Relaxed structures: Pnma Sb2S3(100) on Pnma SnS(100)

2 cells of Sb2S3(100) on 5 of SnS(100), with [010] along [010]; the film is strained by +3.2% and −1.4% in the plane and −1.0% along its normal. The learned potential PET-MAD placed the film on the substrate, for up to three pairs of terminations. DFT then relaxed up to 6 Å on each side of the interface, with the rest of the substrate held and the rest of the film rigid, and the same atoms of each slab alone.

The interface (88 S, 32 Sb and 40 Sn atoms), relaxed in r2SCAN+rVV10:
160
Lattice="3.9622 0 0 0 22.1295 0 0 0 57.6" pbc="T T F"
Sn 2.967 3.968 6.832
Sn 2.967 8.394 6.832
Sn 2.967 12.82 6.832
Sn 2.967 17.246 6.832
Sn 2.967 21.672 6.832
S 0.986 2.235 7.196
S 0.986 6.661 7.196
S 0.986 11.087 7.196
S 0.986 15.512 7.196
S 0.986 19.938 7.196
S 2.965 0.009 9.396
S 2.965 4.435 9.396
S 2.965 8.861 9.396
S 2.965 13.287 9.396
S 2.965 17.712 9.396
Sn 0.98 1.739 9.745
Sn 0.98 6.165 9.745
Sn 0.98 10.591 9.745
Sn 0.98 15.017 9.745
Sn 0.98 19.443 9.745
Sn 2.972 2.769 12.443
Sn 2.972 7.195 12.443
Sn 2.972 11.621 12.443
Sn 2.972 16.047 12.443
Sn 2.972 20.473 12.443
S 0.991 0.069 12.789
S 0.991 4.495 12.789
S 0.991 8.921 12.789
S 0.991 13.347 12.789
S 0.991 17.773 12.789
S 2.972 2.282 15.033
S 2.972 6.708 15.033
S 2.972 11.134 15.033
S 2.972 15.56 15.033
S 2.972 19.986 15.033
Sn 0.991 0.557 15.379
Sn 0.991 4.982 15.379
Sn 0.991 9.408 15.379
Sn 0.991 13.834 15.379
Sn 0.991 18.26 15.379
Sn 2.972 3.869 18.025
Sn 2.972 8.295 18.025
Sn 2.972 12.721 18.025
Sn 2.972 17.147 18.025
Sn 2.972 21.573 18.025
S 0.991 2.144 18.371
S 0.991 6.569 18.371
S 0.991 10.995 18.371
S 0.991 15.421 18.371
S 0.991 19.847 18.371
S 2.972 4.356 20.615
S 2.972 8.782 20.615
S 2.972 13.208 20.615
S 2.972 17.634 20.615
S 2.972 22.06 20.615
Sn 0.991 1.656 20.961
Sn 0.991 6.082 20.961
Sn 0.991 10.508 20.961
Sn 0.991 14.934 20.961
Sn 0.991 19.36 20.961
Sn 2.971 7.206 23.475
Sn 2.972 11.554 23.586
Sn 2.97 16.049 23.606
Sn 2.97 2.654 23.717
Sn 2.968 20.42 23.808
S 0.988 4.416 23.936
S 0.99 8.917 23.88
S 0.99 13.282 23.929
S 0.989 17.765 24.009
S 0.987 0.035 24.199
S 2.969 6.743 26.02
S 2.971 15.432 26.142
S 2.972 11.082 26.157
S 2.968 2.308 26.334
Sn 0.987 5.038 26.429
S 2.965 19.93 26.358
Sn 0.991 9.319 26.478
Sn 0.99 13.698 26.477
Sn 0.984 18.167 26.642
Sn 0.987 0.563 26.739
S 2.95 16.851 29.182
S 2.947 5.695 29.263
Sb 0.965 4.036 29.827
Sb 0.966 15.199 29.809
S 0.969 19.617 29.949
S 0.962 8.464 30.05
S 2.942 2.251 30.935
S 2.946 13.387 30.864
Sb 2.948 18.506 31.132
Sb 2.941 7.357 31.224
Sb 0.964 0.083 31.745
Sb 0.967 11.146 31.726
S 0.962 4.94 32.119
S 0.967 16.088 32.092
S 2.949 9.903 32.799
S 2.946 20.95 32.801
Sb 2.929 14.369 33.129
Sb 2.913 3.253 33.192
S 0.959 1.503 33.809
S 0.965 12.616 33.752
S 2.953 7.094 34.81
S 2.953 18.159 34.81
Sb 0.975 8.79 35.45
Sb 0.975 19.854 35.45
S 0.973 4.356 35.751
S 0.973 15.421 35.751
S 2.956 10.535 36.557
S 2.956 21.599 36.557
Sb 2.954 5.573 36.839
Sb 2.954 16.638 36.839
Sb 0.977 1.723 37.415
Sb 0.977 12.788 37.415
S 0.973 7.801 37.706
S 0.973 18.865 37.706
S 2.959 2.91 38.522
S 2.959 13.975 38.522
Sb 2.958 9.561 38.822
Sb 2.958 20.626 38.822
S 0.974 0.194 39.447
S 0.974 11.258 39.447
S 2.957 5.718 40.475
S 2.957 16.782 40.475
Sb 0.97 4.024 41.117
Sb 0.97 15.089 41.117
S 0.974 8.455 41.417
S 0.974 19.52 41.417
S 2.955 2.279 42.224
S 2.955 13.344 42.224
Sb 2.956 7.24 42.504
Sb 2.956 18.305 42.504
Sb 0.971 0.032 43.082
Sb 0.971 11.097 43.082
S 0.975 5.008 43.375
S 0.975 16.072 43.375
S 2.951 9.899 44.175
S 2.951 20.963 44.175
Sb 2.953 3.256 44.482
Sb 2.953 14.32 44.482
S 0.973 1.554 45.114
S 0.973 12.619 45.114
S 2.951 7.042 46.12
S 2.951 18.107 46.12
Sb 0.965 8.778 46.773
Sb 0.965 19.843 46.773
S 0.97 4.319 47.142
S 0.97 15.384 47.142
S 2.956 10.48 47.846
S 2.956 21.545 47.846
Sb 2.951 5.624 48.181
Sb 2.951 16.688 48.181
Sb 0.971 1.903 48.813
Sb 0.971 12.968 48.813
S 0.97 7.746 49.001
S 0.97 18.81 49.001
S 2.952 2.962 49.995
S 2.952 14.027 49.995
Sb 2.953 9.625 50.124
Sb 2.953 20.689 50.124
S 0.971 0.165 50.779
S 0.971 11.229 50.779

The strained slab of Pnma Sb2S3(100) alone (48 S and 32 Sb atoms), relaxed in r2SCAN+rVV10:
80
Lattice="3.9622 0 0 0 22.1295 0 0 0 35.84" pbc="T T F"
S 2.934 5.713 7.09
S 2.936 16.777 7.091
Sb 0.952 4.091 7.765
Sb 0.954 15.156 7.767
S 0.952 8.512 7.905
S 0.954 19.576 7.906
S 2.929 2.251 8.88
S 2.931 13.316 8.88
Sb 2.931 7.4 9.057
Sb 2.934 18.465 9.057
Sb 0.952 0.064 9.707
Sb 0.953 11.129 9.708
S 0.95 4.97 10.034
S 0.952 16.035 10.036
S 2.935 9.854 10.754
S 2.934 20.92 10.754
Sb 2.895 3.252 11.12
Sb 2.905 14.316 11.121
S 0.945 1.509 11.758
S 0.948 12.574 11.758
S 2.944 7.09 12.771
S 2.944 18.155 12.771
Sb 0.967 8.786 13.412
Sb 0.967 19.851 13.412
S 0.965 4.353 13.712
S 0.965 15.417 13.712
S 2.947 10.531 14.518
S 2.947 21.596 14.518
Sb 2.946 5.57 14.801
Sb 2.946 16.635 14.801
Sb 0.968 1.72 15.377
Sb 0.968 12.785 15.377
S 0.965 7.797 15.668
S 0.965 18.862 15.668
S 2.951 2.907 16.483
S 2.951 13.972 16.483
Sb 2.949 9.558 16.783
Sb 2.949 20.622 16.783
S 0.966 0.19 17.408
S 0.966 11.255 17.408
S 2.948 5.714 18.436
S 2.948 16.779 18.436
Sb 0.962 4.021 19.078
Sb 0.962 15.086 19.078
S 0.966 8.452 19.378
S 0.966 19.517 19.378
S 2.947 2.276 20.186
S 2.947 13.341 20.186
Sb 2.947 7.237 20.466
Sb 2.947 18.302 20.466
Sb 0.962 0.029 21.043
Sb 0.962 11.093 21.043
S 0.967 5.004 21.337
S 0.967 16.069 21.337
S 2.942 9.895 22.137
S 2.942 20.96 22.137
Sb 2.944 3.252 22.443
Sb 2.944 14.317 22.443
S 0.965 1.551 23.075
S 0.965 12.616 23.075
S 2.942 7.039 24.081
S 2.942 18.104 24.081
Sb 0.956 8.774 24.735
Sb 0.956 19.839 24.735
S 0.961 4.316 25.104
S 0.961 15.381 25.104
S 2.948 10.477 25.808
S 2.948 21.542 25.808
Sb 2.943 5.62 26.142
Sb 2.943 16.685 26.142
Sb 0.963 1.9 26.775
Sb 0.963 12.964 26.775
S 0.962 7.742 26.962
S 0.962 18.807 26.962
S 2.943 2.959 27.956
S 2.943 14.024 27.956
Sb 2.944 9.621 28.085
Sb 2.944 20.686 28.085
S 0.962 0.161 28.74
S 0.962 11.226 28.74
